Relaxed structures: LaTlS2

In LaTlS2, every La atom was replaced by Sc or Lu. Each began in the structure of LaTlS2, and the atoms and the lattice relaxed within its symmetry.

LaTlS2 (R-3m), relaxed in vdW-DF3-opt1 (Quantum ESPRESSO):
{"group": "R-3m", "cell": {"a": 4.232, "c": 21.88}, "sites": [["La", "3b", 0, 0, 0.5], ["S", "6c", 0, 0, 0.2364], ["Tl", "3a", 0, 0, 0]]}

ScTlS2 (R-3m), relaxed in r2SCAN (VASP):
{"group": "R-3m", "cell": {"a": 3.798, "c": 22.399}, "sites": [["S", "6c", 0, 0, 0.2297], ["Sc", "3b", 0, 0, 0.5], ["Tl", "3a", 0, 0, 0]]}

ScTlS2 (R-3m), relaxed in PBEsol (VASP):
{"group": "R-3m", "cell": {"a": 3.742, "c": 22.038}, "sites": [["S", "6c", 0, 0, 0.2307], ["Sc", "3b", 0, 0, 0.5], ["Tl", "3a", 0, 0, 0]]}

ScTlS2 (R-3m), relaxed in vdW-DF3-opt1 (Quantum ESPRESSO):
{"group": "R-3m", "cell": {"a": 3.75, "c": 22.147}, "sites": [["S", "6c", 0, 0, 0.2303], ["Sc", "3b", 0, 0, 0.5], ["Tl", "3a", 0, 0, 0]]}

LuTlS2 (R-3m), relaxed in r2SCAN (VASP):
{"group": "R-3m", "cell": {"a": 3.93, "c": 22.532}, "sites": [["Lu", "3b", 0, 0, 0.5], ["S", "6c", 0, 0, 0.2316], ["Tl", "3a", 0, 0, 0]]}

LuTlS2 (R-3m), held on the lattice of LaTlS2, relaxed in r2SCAN (VASP):
{"group": "R-3m", "cell": {"a": 4.275, "c": 22.251}, "sites": [["Lu", "3b", 0, 0, 0.5], ["S", "6c", 0, 0, 0.2278], ["Tl", "3a", 0, 0, 0]]}

LuTlS2 (R-3m), held on the lattice of LaTlS2, relaxed in PBEsol (VASP):
{"group": "R-3m", "cell": {"a": 4.221, "c": 21.778}, "sites": [["Lu", "3b", 0, 0, 0.5], ["S", "6c", 0, 0, 0.2287], ["Tl", "3a", 0, 0, 0]]}
